Relaxed structures: Y3AgIn5

One point defect at a time was put into Y3AgIn5: In-on-Y antisite; In interstitial; H interstitial. The perfect cell has 27 atoms. Its lattice was held, and the atoms relaxed.

Y3AgIn5 (P31m), relaxed in r2SCAN+SOC:
{"group": "P31m", "cell": {"a": 7.536, "c": 4.51}, "sites": [["Ag", "1a", 0, 0, 0.0003], ["In", "2b", "1/3", "2/3", 0.4999], ["In", "3c", 0, 0.7561, 0.5001], ["Y", "3c", 0, 0.4082, 0.9999]]}

A neutral In-on-Y antisite in Y3AgIn5 (P31m), 27-atom cell, relaxed in r2SCAN:
27
Lattice="-3.7691 6.5283 -4.5129 7.5383 0 -4.5129 -3.7691 -6.5283 -4.5129" pbc="T T T"
In -0.881 1.526 -11.198
In 1.608 -2.786 -8.991
Ag 0.133 -0.231 -9.002
Y -3.031 -0.004 -9.034
Y 1.519 2.623 -9.034
In -3.831 -2.168 -6.804
In -5.698 0.042 -6.83
In -0.909 1.575 -6.82
In -3.774 2.183 -6.785
In 3.794 2.234 -6.804
In -0.004 4.36 -6.785
In 2.812 4.955 -6.83
In 0.029 -4.333 -6.71
In 3.738 -2.191 -6.71
In -0.991 -1.581 -6.701
In 1.864 0.068 -6.701
Y -2.231 3.864 -4.587
Y -2.297 -3.839 -4.531
Y -3.187 -0.025 -4.486
Ag -0.024 0.042 -4.542
Y 4.473 0.07 -4.531
Y 1.616 2.748 -4.486
Y 1.52 -2.632 -4.449
In -0.948 -1.58 -2.271
In 1.842 0.031 -2.271
In -0.906 1.569 -2.298
Ag -0.005 0.009 -0.016

A neutral In-on-Y antisite in Y3AgIn5 (P31m), 27-atom cell, relaxed in PBEsol:
27
Lattice="-3.737 6.4727 -4.4443 7.474 0 -4.4443 -3.737 -6.4727 -4.4443" pbc="T T T"
In -0.876 1.518 -11.021
In 1.587 -2.749 -8.852
Ag 0.124 -0.214 -8.865
Y -3.009 -0.009 -8.896
Y 1.512 2.602 -8.896
In -3.799 -2.154 -6.704
In -5.65 0.036 -6.728
In -0.902 1.562 -6.722
In -3.744 2.16 -6.684
In 3.765 2.213 -6.704
In 0.002 4.322 -6.684
In 2.794 4.911 -6.728
In 0.029 -4.295 -6.601
In 3.705 -2.173 -6.601
In -0.98 -1.57 -6.6
In 1.85 0.064 -6.6
Y -2.277 -3.803 -4.46
Ag -0.023 0.039 -4.472
Y 4.432 0.07 -4.46
Y -2.211 3.83 -4.52
Y 1.506 -2.608 -4.38
Y -3.153 -0.026 -4.42
Y 1.599 2.717 -4.42
In -0.9 1.558 -2.264
In -0.939 -1.569 -2.238
In 1.829 0.029 -2.238
Ag -0.007 0.012 -0.019

A neutral In interstitial in Y3AgIn5 (P31m), 27-atom cell, relaxed in r2SCAN:
28
Lattice="-3.7691 6.5283 -4.5129 7.5383 0 -4.5129 -3.7691 -6.5283 -4.5129" pbc="T T T"
In 1.739 -0.002 -11.382
In -5.532 -0.002 -10.185
Y 1.425 -2.702 -9.078
Y 1.424 2.697 -9.078
Ag 0.123 -0.003 -9.027
Y -2.843 -0.002 -8.933
In -0.204 -4.51 -6.902
In -3.876 -2.175 -6.857
In -0.995 -1.762 -6.944
In -0.995 1.757 -6.944
In -3.876 2.171 -6.857
In -0.204 4.506 -6.902
In 3.639 -2.214 -6.811
In 3.639 2.209 -6.811
In 2.701 -4.946 -6.745
In 1.718 -0.002 -6.704
In 2.701 4.942 -6.745
Y 4.489 -0.002 -4.752
Y 1.344 -2.755 -4.677
In -0.604 -0.002 -4.668
Y 1.344 2.751 -4.676
Y -2.381 -3.74 -4.497
Y -3.573 -0.002 -4.53
Y -2.381 3.735 -4.496
Ag 7.267 -0.002 -4.391
Ag 1.878 -0.002 -3.762
In -0.983 -1.607 -2.202
In -0.983 1.603 -2.202

A neutral In interstitial in Y3AgIn5 (P31m), 27-atom cell, relaxed in PBEsol:
28
Lattice="-3.737 6.4727 -4.4443 7.474 0 -4.4443 -3.737 -6.4727 -4.4443" pbc="T T T"
In 1.723 -0.002 -11.211
In -5.485 -0.002 -10.011
Y 1.421 -2.677 -8.933
Ag 0.118 -0.002 -8.895
Y 1.421 2.672 -8.933
Y -2.814 -0.002 -8.806
In -0.987 -1.747 -6.854
In -0.987 1.743 -6.853
In -0.207 -4.478 -6.808
In -3.844 -2.148 -6.756
In -3.844 2.144 -6.756
In -0.207 4.473 -6.808
In 3.615 -2.188 -6.697
In 3.615 2.184 -6.697
In 2.678 -4.894 -6.635
In 1.705 -0.002 -6.602
In 2.678 4.889 -6.635
Y 4.455 -0.002 -4.674
Y 1.318 -2.736 -4.61
In -0.615 -0.003 -4.599
Y 1.317 2.731 -4.61
Y -3.548 -0.002 -4.458
Y -2.358 -3.695 -4.431
Y -2.357 3.69 -4.431
Ag 7.2 -0.002 -4.314
Ag 1.856 -0.002 -3.714
In -0.958 -1.596 -2.16
In -0.958 1.591 -2.161

A neutral H interstitial in Y3AgIn5 (P31m), 27-atom cell, relaxed in r2SCAN:
{"group": "R3", "cell": {"a": 13.057, "c": 13.539}, "sites": [["Ag", "9b", 0.0015, 0.3334, 0.6646], ["H", "3a", 0, 0, 0.0001], ["In", "3a", 0, 0, 0.1783], ["In", "3a", 0, 0, 0.497], ["In", "3a", 0, 0, 0.8176], ["In", "9b", 0.0011, 0.6651, 0.4974], ["In", "9b", 0.0801, 0.2513, 0.8312], ["In", "9b", 0.0809, 0.4962, 0.1642], ["In", "9b", 0.0812, 0.4965, 0.8318], ["Y", "9b", 0.1923, 0.133, 0.9981], ["Y", "9b", 0.1954, 0.7299, 0.9993], ["Y", "9b", 0.1954, 0.7287, 0.3286]]}

A neutral H interstitial in Y3AgIn5 (P31m), 27-atom cell, relaxed in PBEsol:
{"group": "R3", "cell": {"a": 12.945, "c": 13.333}, "sites": [["Ag", "9b", 0.0004, 0.3346, 0.3312], ["H", "3a", 0, 0, 0.9993], ["In", "3a", 0, 0, 0.177], ["In", "3a", 0, 0, 0.4971], ["In", "3a", 0, 0, 0.8191], ["In", "9b", 0.001, 0.6653, 0.4975], ["In", "9b", 0.0803, 0.2515, 0.8316], ["In", "9b", 0.081, 0.4965, 0.1642], ["In", "9b", 0.0811, 0.4965, 0.8313], ["Y", "9b", 0.1935, 0.1334, 0.9981], ["Y", "9b", 0.1954, 0.7297, 0.9991], ["Y", "9b", 0.1955, 0.7285, 0.3291]]}

A neutral H interstitial in Y3AgIn5 (P31m), 27-atom cell, relaxed in r2SCAN+SOC:
{"group": "R3", "cell": {"a": 13.052, "c": 13.53}, "sites": [["Ag", "9b", 0.0015, 0.3335, 0.6646], ["H", "3a", 0, 0, 0.0002], ["In", "3a", 0, 0, 0.1783], ["In", "3a", 0, 0, 0.4971], ["In", "3a", 0, 0, 0.8177], ["In", "9b", 0.0011, 0.6651, 0.4974], ["In", "9b", 0.0802, 0.2513, 0.8311], ["In", "9b", 0.0809, 0.4963, 0.1642], ["In", "9b", 0.0812, 0.4965, 0.8318], ["Y", "9b", 0.1924, 0.133, 0.9981], ["Y", "9b", 0.1954, 0.7299, 0.9993], ["Y", "9b", 0.1955, 0.7288, 0.3287]]}
